Relaxed structures from a DFT study of one impact of a neutral 35 eV Ar atom on bare Si(100), with buckled dimers (p(2×2)); incident along the normal, aimed at a point 0.1 Å from the highest Si atom, on a line that passes 0.10 Å from Si at the top and 1.82 Å from Si 1.4 Å below the top

They can include metastable forms, forms that only their symmetry keeps from distorting, and reference structures, such as a clean host or a free molecule. Many lattices were held, and may come from another functional. Learned potentials proposed many of the starting structures, and made any amorphous part.

A slab after an impact (32 H and 144 Si atoms), relaxed in r2SCAN with the first 64 atoms held:
176
Lattice="10.8715 10.8715 0 -10.8715 10.8715 0 0 0 25.9" pbc="T T F"
H -1.903 3.509 2
H 3.515 3.532 2.007
H -0.791 4.62 2
H 4.622 4.638 2.007
H -4.622 6.233 2.007
H 0.791 6.251 2
H -3.515 7.339 2.007
H 1.903 7.362 2
H -7.338 8.945 2
H 3.533 8.945 2
H -1.92 8.968 2.007
H 8.951 8.968 2.007
H -6.227 10.056 2
H -0.814 10.074 2.007
H 4.644 10.056 2
H 10.057 10.074 2.007
H -10.057 11.669 2.007
H -4.644 11.687 2
H 0.814 11.669 2.007
H 6.227 11.687 2
H -8.951 12.775 2.007
H -3.533 12.798 2
H 1.92 12.775 2.007
H 7.338 12.798 2
H -1.903 14.381 2
H 3.515 14.404 2.007
H -0.791 15.492 2
H 4.621 15.51 2.007
H -4.622 17.105 2.007
H 0.791 17.123 2
H -3.515 18.211 2.007
H 1.903 18.234 2
Si 0 0 2.928
Si -2.718 2.718 2.928
Si 2.718 2.718 2.928
Si -5.436 5.436 2.928
Si 0 5.436 2.928
Si 5.436 5.436 2.928
Si -8.154 8.154 2.928
Si -2.718 8.154 2.928
Si 2.718 8.154 2.928
Si 8.154 8.154 2.928
Si -5.436 10.872 2.928
Si 0 10.872 2.928
Si 5.436 10.872 2.928
Si -2.718 13.589 2.928
Si 2.718 13.589 2.928
Si 0 16.307 2.928
Si -1.359 1.359 4.287
Si -4.077 4.077 4.287
Si 1.359 4.077 4.287
Si -6.795 6.795 4.287
Si -1.359 6.795 4.287
Si 4.077 6.795 4.287
Si -9.513 9.513 4.287
Si -4.077 9.513 4.287
Si 1.359 9.513 4.287
Si 6.795 9.513 4.287
Si -6.795 12.231 4.287
Si -1.359 12.231 4.287
Si 4.077 12.231 4.287
Si -4.077 14.948 4.287
Si 1.359 14.948 4.287
Si -1.359 17.666 4.287
Si -2.715 5.434 5.64
Si 0.011 8.142 5.638
Si -8.177 10.887 5.649
Si 2.722 10.867 5.625
Si 8.154 10.876 5.649
Si -5.436 13.587 5.638
Si 5.437 13.595 5.612
Si -0.008 2.724 5.666
Si 2.72 5.431 5.66
Si -5.442 8.163 5.668
Si 5.432 8.154 5.653
Si -2.711 10.859 5.667
Si 0.001 13.538 5.681
Si -2.756 16.294 5.657
Si 2.768 16.308 5.676
Si 0.015 19.064 5.654
Si -0.014 16.311 5.899
Si 1.337 1.348 7.036
Si -1.37 4.091 7.03
Si -4.048 6.799 6.994
Si 1.361 6.802 7.021
Si -6.825 9.549 7.01
Si -1.33 9.484 7.007
Si 4.068 9.532 7.002
Si 9.518 9.517 7.014
Si -4.113 12.22 6.998
Si 1.403 12.195 7.027
Si 6.78 12.266 6.978
Si -6.787 14.924 7.006
Si 4.123 14.924 7.017
Si -4.084 17.655 7.019
Si -1.473 14.845 7.085
Si 1.455 17.773 7.079
Si -5.42 5.465 8.347
Si 5.415 10.932 8.322
Si 2.76 13.572 8.35
Si -2.686 18.999 8.334
Si -0.013 5.461 8.392
Si -2.685 8.133 8.367
Si 2.734 8.164 8.372
Si 0.037 10.83 8.368
Si -5.476 10.893 8.382
Si 10.848 10.853 8.42
Si -8.139 13.561 8.373
Si 8.094 13.622 8.372
Si -5.397 16.246 8.367
Si 0.01 16.293 8.428
Si -8.141 8.287 8.485
Si -2.823 13.494 8.467
Si -4.079 9.503 9.638
Si 6.829 9.569 9.556
Si 1.367 4.065 9.676
Si -6.795 6.813 9.67
Si 4.141 6.785 9.653
Si -1.337 12.178 9.68
Si 9.423 12.224 9.7
Si 1.397 14.911 9.676
Si -4.089 4.133 9.777
Si -1.348 6.81 9.826
Si 1.409 9.512 9.8
Si -6.828 12.225 9.823
Si 4.093 12.265 9.789
Si -4.101 14.918 9.846
Si -1.358 17.661 9.765
Si 1.265 20.39 9.899
Si 5.561 8.17 10.889
Si -0.027 2.705 10.969
Si 2.794 5.41 10.993
Si -5.435 8.176 10.961
Si -2.724 10.83 10.962
Si 0.001 13.564 10.958
Si 2.667 16.381 10.953
Si 8.02 10.882 11.102
Si -2.742 5.471 11.201
Si 0.02 8.189 11.195
Si -8.173 10.845 11.226
Si 2.747 10.916 11.174
Si -5.435 13.543 11.243
Si 5.359 13.724 11.154
Si -2.653 16.25 11.151
Si -0.142 19.02 11.269
Si 4.356 9.619 12.35
Si -3.84 17.897 12.323
Si 1.197 1.342 12.433
Si -1.37 3.975 12.437
Si 1.514 6.802 12.421
Si 4.016 15.162 12.434
Si 4.084 4.148 12.512
Si -4.242 6.805 12.463
Si -6.656 9.515 12.465
Si -1.351 9.643 12.472
Si -4.061 12.054 12.464
Si 1.24 12.226 12.457
Si 6.745 12.425 12.53
Si -1.192 14.927 12.453
Si 1.287 17.547 12.469
Si 8.799 9.097 12.567
Si 0.704 4.735 13.13
Si 3.64 7.542 13.067
Si -3.414 8.848 13.091
Si 9.857 11.236 13.082
Si -2.01 12.879 13.069
Si 1.988 14.309 13.063
Si 3.359 18.348 13.067
Si 6.4 10.32 13.284
Si 5.216 6.016 13.583
Si 2.212 3.142 13.654
Si 8.601 13.106 13.739
Si -4.968 10.394 13.904
Si -0.456 11.338 13.871
Si 0.45 15.843 13.906
Si 4.919 16.808 13.876
